Relaxed point defects in Be2SnSiP4 (I-4)

Each is one defect in a periodic cell, named by the atoms that it adds and removes. Nearby atoms may have rearranged, and its site needn't be the most stable one. Unless it was free, the lattice is the bulk crystal's, which may come from another functional.

Be in place of one P atom (Be13P23Si6Sn6, charge +2, atomic moments summing to 0.6 μB), loosely relaxed in r2SCAN:
48
Lattice="2.6311 -7.8934 -5.2704 2.6311 7.8934 -5.2704 7.8934 -2.6311 5.2704" pbc="T T T"
Be 5.312 -2.644 -7.893
Be 5.594 -0.028 -7.886
P 4.053 1.361 -6.834
P 3.886 -3.779 -6.67
P 6.751 -1.459 -6.649
Be 2.717 2.675 -5.283
Be 7.926 -2.719 -5.237
Sn 5.114 -5.399 -5.144
Sn 5.339 -0.025 -5.112
P 6.691 -3.86 -3.89
P 12.027 -3.751 -3.922
P 3.769 -1.443 -3.876
P 9.033 -1.395 -3.908
P 3.842 3.87 -3.886
P 6.768 1.51 -3.84
Si 5.265 -7.809 -2.697
Be 7.907 -5.223 -2.675
Si 5.291 -2.605 -2.656
Si 10.481 -2.608 -2.705
Be 7.907 0.029 -2.657
Be 2.677 0.057 -2.671
Si 5.261 2.674 -2.591
Be 2.507 -4.943 -2.544
P 1.252 -1.13 -1.463
P 9.42 1.142 -1.46
P 6.473 -6.366 -1.44
P 4.078 -4.067 -1.415
P 9.332 -4.07 -1.443
P 6.481 -1.118 -1.429
P 4.04 1.201 -1.384
P 6.533 4.14 -1.4
Sn 7.874 -7.864 -0.056
Be 10.558 -5.224 -0.092
Be 5.28 0.045 -0.056
Sn 7.933 2.557 -0.089
Be 5.275 -5.232 -0.034
Sn 2.659 -2.573 -0.012
Sn 7.914 -2.582 -0.042
P 9.357 -6.393 1.3
P 9.423 -1.168 1.345
P 6.426 -4.012 1.353
P 4.118 -1.132 1.363
P 6.457 1.231 1.375
Si 7.901 -5.21 2.576
Be 5.269 -2.592 2.585
Si 7.963 0.065 2.581
P 6.687 -1.383 3.781
Be 7.714 -2.744 4.976

Be in place of one Si atom (Be13P24Si5Sn6, charge -2), loosely relaxed in r2SCAN:
48
Lattice="2.6311 -7.8934 -5.2704 2.6311 7.8934 -5.2704 7.8934 -2.6311 5.2704" pbc="T T T"
Be 5.282 -2.658 -7.946
Si 7.89 -0.014 -7.902
Be 5.267 2.623 -7.905
P 3.849 -3.798 -6.664
P 6.676 -1.473 -6.664
P 3.843 1.476 -6.644
Sn 5.312 -5.309 -5.322
Be 2.645 -2.64 -5.28
Be 7.931 -2.645 -5.307
Sn 10.519 -0.007 -5.267
Be 7.872 2.58 -5.261
Be 2.644 2.678 -5.258
Sn 5.319 0.043 -5.219
Sn 5.208 5.206 -5.212
P 3.801 -6.693 -3.877
P 6.733 -3.833 -3.886
P 11.988 -3.836 -3.867
P 3.803 -1.434 -3.879
P 9.052 -1.435 -3.859
P 6.714 1.474 -3.814
P 3.806 3.777 -3.808
Be 7.901 -5.27 -2.656
Be 7.881 0.028 -2.675
Si 5.255 -2.649 -2.636
Si 10.54 -2.622 -2.626
Be 2.663 0.007 -2.609
Be 5.264 2.632 -2.636
Si 10.514 2.634 -2.614
Be 7.859 5.242 -2.61
P 4.103 1.175 -1.454
P 9.321 -9.362 -1.404
P 6.475 -6.421 -1.405
P 4.046 -4.105 -1.381
P 9.322 -4.101 -1.394
P 1.225 -1.167 -1.394
P 6.464 -1.166 -1.406
P 9.302 1.162 -1.393
P 6.423 4.086 -1.448
Sn 7.885 -2.629 0.014
Be 5.217 -0.002 -0.038
Sn 7.848 2.683 -0.049
P 9.361 -6.454 1.406
P 6.413 -4.08 1.399
P 4.096 -1.207 1.397
P 9.372 -1.192 1.4
P 6.426 1.194 1.376
Si 7.895 0.011 2.63
Be 7.894 -2.641 5.262

Be in place of one Si atom (Be13P24Si5Sn6, charge -1, atomic moments summing to 0.6 μB), loosely relaxed in r2SCAN:
48
Lattice="2.6311 -7.8934 -5.2704 2.6311 7.8934 -5.2704 7.8934 -2.6311 5.2704" pbc="T T T"
Be 5.279 -2.664 -7.932
Si 7.897 -0.013 -7.901
P 3.856 -3.792 -6.667
P 6.685 -1.493 -6.674
P 3.843 1.478 -6.657
Sn 5.302 -5.318 -5.317
Be 7.919 -2.652 -5.274
Be 2.642 -2.641 -5.276
Be 7.883 2.603 -5.262
Be 2.633 2.659 -5.251
Sn 5.301 0.036 -5.214
Sn 5.223 5.22 -5.232
P 3.801 -6.701 -3.87
P 6.724 -3.84 -3.886
P 11.995 -3.827 -3.869
P 3.801 -1.445 -3.878
P 9.055 -1.436 -3.871
P 6.719 1.49 -3.837
P 3.808 3.771 -3.841
Be 7.899 -5.273 -2.657
Be 7.876 0.029 -2.652
Be 2.639 -5.271 -2.641
Si 5.261 -2.641 -2.628
Si 10.534 -2.629 -2.615
Be 2.655 0.005 -2.615
Be 5.236 2.637 -2.594
Si 10.521 2.637 -2.618
Be 7.87 5.256 -2.616
P 4.094 1.169 -1.465
P 6.436 4.084 -1.47
P 9.322 -9.364 -1.404
P 6.474 -6.417 -1.404
P 4.05 -4.11 -1.393
P 9.316 -4.11 -1.402
P 1.221 -1.164 -1.396
P 6.466 -1.151 -1.407
P 9.294 1.165 -1.402
Sn 7.896 -7.894 -0.004
Sn 7.891 -2.629 0.002
Be 0.009 -0.006 -0.009
Be 5.214 0.007 -0.023
Sn 7.853 2.68 -0.018
P 9.36 -6.455 1.407
P 6.42 -4.071 1.4
P 4.097 -1.208 1.397
P 9.364 -1.194 1.398
P 6.424 1.187 1.382
Si 7.901 0.01 2.638

Be in place of one Sn atom (Be13P24Si6Sn5, charge -2), loosely relaxed in r2SCAN:
48
Lattice="2.6311 -7.8934 -5.2704 2.6311 7.8934 -5.2704 7.8934 -2.6311 5.2704" pbc="T T T"
Be 5.312 -2.585 -7.85
Be 5.233 2.58 -7.85
Si 7.831 -0.036 -7.823
P 3.845 -3.787 -6.655
P 6.554 -1.328 -6.503
P 3.985 1.326 -6.507
Sn 5.276 -5.267 -5.262
Be 7.856 -2.601 -5.309
Be 5.267 -0.002 -5.28
Be 2.683 2.589 -5.309
Be 7.836 2.578 -5.271
Sn 5.259 5.244 -5.27
Be 2.68 -2.587 -5.241
Sn 10.52 0.01 -5.25
P 3.952 -1.29 -4.03
P 6.579 1.288 -4.032
P 3.795 -6.701 -3.858
P 6.738 -3.817 -3.866
P 12.006 -3.83 -3.857
P 9.078 -1.46 -3.851
P 3.782 3.83 -3.853
Si 5.226 -2.57 -2.7
Be 2.694 -0.036 -2.713
Be 7.844 0.02 -2.714
Si 5.292 2.564 -2.71
Be 7.896 -5.259 -2.64
Si 10.591 -2.596 -2.556
Si 10.526 2.625 -2.628
Be 7.879 5.248 -2.646
P 9.313 -9.367 -1.396
P 6.468 -6.419 -1.397
P 4.065 -4.083 -1.424
P 9.329 -4.11 -1.392
P 1.234 -1.155 -1.42
P 6.466 -1.157 -1.406
P 9.315 1.136 -1.417
P 4.053 1.154 -1.411
P 6.442 4.084 -1.422
Sn 7.883 -2.641 -0.004
Be 0.015 -0.009 -0.01
Be 5.247 -0.013 -0.011
Sn 7.9 2.641 -0.013
P 9.386 -6.455 1.419
P 6.405 -4.095 1.395
P 4.066 -1.192 1.424
P 9.366 -1.196 1.394
P 6.427 1.192 1.393
Si 7.901 0.001 2.643

Be in place of one Sn atom (Be13P24Si6Sn5, charge -1, atomic moments summing to 0.6 μB), loosely relaxed in r2SCAN:
48
Lattice="2.6311 -7.8934 -5.2704 2.6311 7.8934 -5.2704 7.8934 -2.6311 5.2704" pbc="T T T"
Be 5.283 -2.585 -7.861
Be 5.254 2.595 -7.864
Si 7.841 -0.015 -7.846
P 3.843 -3.783 -6.667
P 6.537 -1.329 -6.546
P 4.008 1.322 -6.546
Sn 5.273 -5.261 -5.271
Be 7.852 -2.596 -5.271
Be 2.68 2.577 -5.27
Be 7.845 2.586 -5.265
Sn 5.261 5.247 -5.276
Be 2.678 -2.582 -5.232
Be 5.262 0.007 -5.194
P 3.955 -1.303 -4.024
P 6.585 1.305 -4.024
P 3.794 -6.696 -3.875
P 6.731 -3.817 -3.868
P 12.004 -3.826 -3.878
P 9.081 -1.451 -3.856
P 3.786 3.825 -3.863
Si 5.236 -2.567 -2.684
Be 2.687 -0.034 -2.695
Be 7.852 0.009 -2.701
Si 5.281 2.568 -2.69
Be 7.896 -5.264 -2.64
Si 10.58 -2.615 -2.569
Si 10.53 2.619 -2.63
Be 7.883 5.252 -2.647
P 9.311 -9.367 -1.401
P 6.465 -6.414 -1.395
P 4.069 -4.082 -1.424
P 9.324 -4.116 -1.4
P 1.229 -1.159 -1.422
P 6.47 -1.148 -1.405
P 4.051 1.147 -1.41
P 9.318 1.117 -1.425
P 6.437 4.1 -1.425
Sn 7.896 -7.882 0.012
Sn 7.879 -2.647 -0.01
Be 0.017 -0.004 -0.018
Be 5.25 -0.013 -0.001
Sn 7.898 2.633 -0.003
P 9.389 -6.457 1.415
P 6.406 -4.095 1.399
P 4.066 -1.195 1.421
P 9.362 -1.212 1.39
P 6.425 1.186 1.395
Si 7.904 -0.003 2.643

Si in place of one P atom (Be12P23Si7Sn6, charge -1), loosely relaxed in r2SCAN:
48
Lattice="2.6311 -7.8934 -5.2704 2.6311 7.8934 -5.2704 7.8934 -2.6311 5.2704" pbc="T T T"
Be 5.273 -2.625 -7.921
Be 5.233 2.666 -7.884
P 3.862 -3.781 -6.681
P 6.705 -1.491 -6.655
P 3.825 1.485 -6.644
Be 2.645 -2.638 -5.29
Be 7.894 -2.641 -5.271
Sn 5.272 -0.005 -5.283
Sn 5.224 -5.299 -5.235
Si 3.695 -6.713 -3.856
P 6.739 -3.828 -3.88
P 12 -3.818 -3.887
P 3.799 -1.437 -3.875
P 9.063 -1.435 -3.874
P 6.737 1.446 -3.884
P 3.802 3.832 -3.882
Be 7.898 0.004 -2.654
Si 5.257 -7.886 -2.639
Be 7.887 -5.266 -2.644
Si 5.273 -2.637 -2.638
Si 10.536 -2.622 -2.631
Be 2.64 0.003 -2.645
Si 5.266 2.634 -2.63
P 6.487 -6.426 -1.388
P 4.05 -4.092 -1.395
P 9.326 -4.104 -1.404
P 1.199 -1.152 -1.413
P 6.475 -1.152 -1.404
P 4.058 1.175 -1.408
P 9.314 1.166 -1.401
P 6.479 4.112 -1.4
Sn 7.912 -7.887 0.004
Be 5.269 -5.263 -0.028
Sn 2.639 -2.599 -0.003
Sn 7.899 -2.625 -0.006
Be 5.254 -0.006 -0.021
Be 10.513 0.001 -0.002
Sn 7.884 2.631 0.012
P 9.367 -6.446 1.406
P 6.421 -4.066 1.387
P 4.115 -1.195 1.408
P 9.359 -1.187 1.406
P 6.411 1.183 1.396
Si 7.896 -5.256 2.626
Be 5.263 -2.627 2.603
Si 7.891 0.01 2.65
P 6.669 -1.478 3.849
Be 7.858 -2.658 5.205

Si in place of one Be atom (Be11P24Si7Sn6, charge +2), loosely relaxed in r2SCAN:
48
Lattice="2.6311 -7.8934 -5.2704 2.6311 7.8934 -5.2704 7.8934 -2.6311 5.2704" pbc="T T T"
Be 5.303 -2.66 -7.907
Si 7.923 -0.039 -7.864
Be 5.221 2.658 -7.905
P 3.833 -3.764 -6.67
P 6.673 -1.479 -6.665
P 3.843 1.48 -6.672
Sn 5.314 -5.206 -5.314
Be 7.882 -2.641 -5.285
Sn 5.254 0.003 -5.26
Be 7.878 2.621 -5.289
Sn 10.477 0.042 -5.226
Sn 5.309 5.208 -5.227
P 6.74 -3.818 -3.857
P 3.778 -1.436 -3.87
P 9.026 -1.444 -3.877
P 6.734 1.434 -3.875
P 3.78 3.806 -3.875
P 3.848 -6.644 -3.844
P 11.941 -3.882 -3.844
Be 2.663 0.034 -2.658
Si 10.475 2.615 -2.651
Be 7.867 5.215 -2.658
Be 7.901 -5.256 -2.647
Si 5.255 -2.621 -2.633
Si 10.488 -2.59 -2.606
Be 7.874 -0.008 -2.65
Si 5.263 2.62 -2.641
P 9.265 -9.316 -1.428
P 6.468 -6.403 -1.409
P 4.057 -4.117 -1.418
P 9.316 -4.103 -1.402
P 1.262 -1.195 -1.42
P 6.463 -1.155 -1.399
P 9.316 1.135 -1.408
P 4.067 1.151 -1.395
P 6.45 4.106 -1.401
Sn 7.848 2.584 -0.053
Be 10.519 -5.247 -0.015
Sn 7.889 -2.623 -0.007
Be 5.269 -0.01 -0.014
Be 10.525 -0.009 -0.02
P 9.363 -6.43 1.401
P 6.409 -4.066 1.386
P 4.12 -1.195 1.406
P 9.374 -1.199 1.395
P 6.412 1.186 1.409
Si 7.936 0.03 2.609
Si 7.889 -2.628 5.267

Sn in place of one P atom (Be12P23Si6Sn7, charge -1), loosely relaxed in r2SCAN:
48
Lattice="2.6311 -7.8934 -5.2704 2.6311 7.8934 -5.2704 7.8934 -2.6311 5.2704" pbc="T T T"
Be 5.279 -2.615 -7.938
Si 7.973 -0.054 -7.834
Be 5.148 2.775 -7.776
P 3.857 -3.749 -6.71
P 6.716 -1.52 -6.627
P 3.8 1.479 -6.612
Sn 5.307 -5.219 -5.315
Be 7.909 -2.651 -5.252
Be 2.653 -2.628 -5.29
Sn 5.284 -0.005 -5.278
Sn 3.629 -6.705 -3.853
P 6.769 -3.82 -3.856
P 11.983 -3.836 -3.912
P 3.807 -1.434 -3.876
P 9.072 -1.432 -3.875
P 6.753 1.447 -3.892
P 3.8 3.832 -3.89
Be 2.639 0.007 -2.651
Be 7.905 0.004 -2.656
Be 7.896 -5.278 -2.633
Si 5.278 -2.634 -2.636
Si 10.538 -2.623 -2.637
Si 5.277 2.635 -2.649
P 6.516 -6.431 -1.358
P 4.049 -4.07 -1.375
P 9.332 -4.1 -1.403
P 1.194 -1.162 -1.437
P 6.48 -1.148 -1.406
P 4.081 1.173 -1.434
P 9.313 1.164 -1.402
P 6.481 4.103 -1.402
Be 10.391 5.147 -0.171
Sn 7.937 -7.889 0.027
Be 5.272 -5.262 -0.03
Sn 2.634 -2.583 0.01
Sn 7.901 -2.622 -0.009
Be 5.253 -0.013 -0.022
Be 10.494 -0.002 0.012
Sn 7.861 2.605 0.015
P 9.369 -6.421 1.418
P 6.417 -4.065 1.378
P 4.142 -1.216 1.414
P 9.35 -1.184 1.414
P 6.395 1.167 1.4
Si 7.884 -5.256 2.61
Be 5.257 -2.645 2.586
Si 7.884 0.01 2.651
P 6.637 -1.48 3.819

Sn in place of one Be atom (Be11P24Si6Sn7, charge +2), relaxed in r2SCAN:
48
Lattice="2.6311 -7.8934 -5.2704 2.6311 7.8934 -5.2704 7.8934 -2.6311 5.2704" pbc="T T T"
Be 5.252 -2.642 -7.919
Si 7.943 -0.044 -7.877
Sn 5.261 2.625 -7.898
P 3.828 -3.786 -6.681
P 6.685 -1.494 -6.683
P 3.678 1.303 -6.505
Sn 5.329 -5.211 -5.339
Be 2.669 -2.59 -5.335
Be 7.897 -2.647 -5.294
Sn 10.454 -0.059 -5.33
Sn 5.316 -0.069 -5.201
Be 7.941 2.595 -5.226
Sn 5.209 5.327 -5.184
P 3.931 -6.845 -4.043
P 6.752 -3.829 -3.863
P 11.999 -3.84 -3.881
P 9.024 -1.441 -3.868
P 6.75 1.437 -3.864
P 3.78 3.81 -3.861
P 3.778 -1.452 -3.848
Si 10.47 -2.699 -2.686
Si 5.323 -2.572 -2.655
Be 7.892 -5.281 -2.649
Be 2.642 0.014 -2.639
Be 7.906 0.009 -2.635
Si 5.275 2.632 -2.638
Si 10.466 2.672 -2.603
Be 7.886 5.255 -2.641
P 6.451 -6.407 -1.411
P 9.289 -4.117 -1.406
P 1.214 -1.154 -1.418
P 6.496 -1.13 -1.387
P 4.082 1.153 -1.416
P 9.316 1.159 -1.395
P 6.471 4.103 -1.405
P 4.206 -3.943 -1.225
Be 10.472 5.211 -0.07
Sn 7.9 -2.621 0.009
Be 5.273 0.009 -0.014
Be 10.468 0.026 0.041
Sn 7.878 2.627 0.001
P 9.214 -6.32 1.235
P 6.412 -4.043 1.408
P 4.141 -1.188 1.41
P 9.355 -1.197 1.424
P 6.412 1.196 1.398
Si 7.879 0.006 2.63
P 6.683 -1.476 3.853
